Relaxed structures: PtSSe on phosphorene

In the stack, the two sheets are strained by up to about 3% to share a cell.

The stack (P36Pt12S12Se12), relaxed in r2SCAN+rVV10:
72
Lattice="9.6926 0 0 3.0072 13.9596 0 0 0 22.0927" pbc="T T F"
P 3.212 0.426 6.993
P 6.443 0.432 7.004
P 9.674 0.426 7.008
P 1.593 1.898 7.007
P 4.821 1.902 7.011
P 8.057 1.902 7.004
P 3.139 5.079 7.002
P 6.373 5.079 6.977
P 9.602 5.082 7.004
P 1.521 6.553 7.01
P 4.752 6.55 6.993
P 7.984 6.555 6.994
P 3.065 9.729 7.011
P 6.298 9.733 7.003
P 9.53 9.735 7.001
P 4.676 11.201 7.01
P 7.909 11.206 6.983
P 11.142 11.207 6.996
P 1.563 2.75 9.091
P 4.791 2.758 9.093
P 8.014 2.751 9.084
P 3.171 4.238 9.087
P 6.402 4.237 9.058
P 9.631 4.222 9.086
P 4.728 7.404 9.078
P 7.95 7.396 9.079
P 11.177 7.402 9.096
P 3.102 8.878 9.096
P 6.334 8.887 9.087
P 9.556 8.883 9.087
P 11.104 12.049 9.078
P 4.645 12.064 9.092
P 7.874 12.055 9.059
P 3.022 13.54 9.094
P 6.263 13.538 9.071
P 9.486 13.529 9.082
Se 5.85 0.967 12.511
Se 9.334 2.128 12.512
Se 3.122 3.291 12.516
Se 6.605 4.454 12.522
Se 10.086 5.627 12.511
Se 3.865 6.784 12.515
Se 7.353 7.947 12.521
Se 10.838 9.108 12.515
Se 4.626 10.271 12.507
Se 8.109 11.434 12.519
Se 11.591 12.607 12.52
Se 5.37 13.765 12.517
Pt 0.311 0.169 13.873
Pt 3.794 1.332 13.867
Pt 7.274 2.492 13.869
Pt 1.061 3.659 13.863
Pt 4.543 4.822 13.867
Pt 8.028 5.983 13.87
Pt 1.813 7.148 13.872
Pt 5.293 8.313 13.866
Pt 8.779 9.473 13.871
Pt 2.569 10.637 13.863
Pt 6.046 11.802 13.865
Pt 9.528 12.965 13.869
S 7.941 0.537 15.095
S 1.731 1.704 15.091
S 5.213 2.864 15.089
S 8.698 4.027 15.091
S 2.481 5.19 15.09
S 5.964 6.355 15.091
S 9.446 7.515 15.095
S 3.235 8.684 15.091
S 6.715 9.846 15.09
S 10.201 11.006 15.091
S 3.985 12.169 15.089
S 7.468 13.335 15.09
